Crystal record: KBe4As2P (C2/m)

KBe4As2P was derived from RbZn4P3 (R-3m; itself a constructed crystal) by replacing Zn by Be, then replacing 66.7% of the P by As in an ordered pattern, then replacing Rb by K.

Method
Structure relaxed by HSE06 in the program VASP. Relaxed separately: r2SCAN (VASP), the machine-learned potential SevenNet-0 and TM (VASP).

Computing times, on virtual CPUs of a shared Intel Xeon server
Method | k-points | One run
HSE06 (VASP) | 5×5×2 | 5.7 min on 6 CPUs
r2SCAN (VASP) | 12×12×4 | 4 min on 2 CPUs
TM (VASP) | 12×12×4 | 3.4 min on 2 CPUs
PBE0 (VASP) | 7×7×2 | 2.3 min on 16 CPUs
SevenNet-0 | n/a | under 1 s on 1 CPU
One run is the wall time to compute the 8-atom cell from scratch, at fixed geometry with those k-points, plus any analysis of its bands, orbitals and charges, which differs between methods. Semilocal runs correct the energies, forces and stresses of HSE06 (VASP) for a coarse k-mesh, and a single run's time leaves them out.

To within 0.02 Å, the relaxed crystal has the higher symmetry R-3m. In a test of crystals so near a higher symmetry, about one in twenty had stopped over 1 meV per atom short of its minimum. The formation energy's elemental references include orthorhombic P. TM is Tao and Mo's meta-GGA, which comes from an expansion of the density matrix. TM typically makes a semiconductor's gap 1.0 eV too narrow. The HSE06 k-mesh is coarse, which can put its gap about 0.05 eV off. A review of the runs doubts the band gap from HSE06 (VASP), r2SCAN (VASP) and PBE0 (VASP), as the cell may not be fully relaxed.

Structure
{"space_group": "C2/m (No. 12)", "abc_angstrom": [6.48, 3.739, 11.178], "angles": [90, 101.13, 90], "sites": [["P", "2d", 0, 0.5, 0.5], ["As", "4i", 0.7409, 0, 0.2228], ["Be", "4i", 0.1938, 0, 0.5809], ["Be", "4i", 0.4258, 0, 0.2771], ["K", "2a", 0, 0, 0]]}

Properties
Property | Method and value
Band gap (eV) | HSE06 gives 0.65, r2SCAN gives 0.35, TM gives 0.00
Formation energy (eV/atom) | HSE06 gives −0.319, r2SCAN gives −0.335, SevenNet-0 gives −0.315, TM gives −0.221
Volume per atom (Å³) | HSE06 gives 16.61, r2SCAN gives 16.72, SevenNet-0 gives 16.87, TM gives 16.21
Bulk modulus (GPa) | SevenNet-0 gives 44
Harmonic-mean hole mass (m_e) | r2SCAN gives 0.34

In HSE06 the valence edge is mainly As p and Be p. PBE0 typically makes a semiconductor's gap 0.5 eV too wide. The hybrid PBE0 in the program VASP disagrees on the band gap, giving 1.28 eV.

Stability
At 0 K, SevenNet-0 finds no imaginary vibration in a supercell of 32 atoms.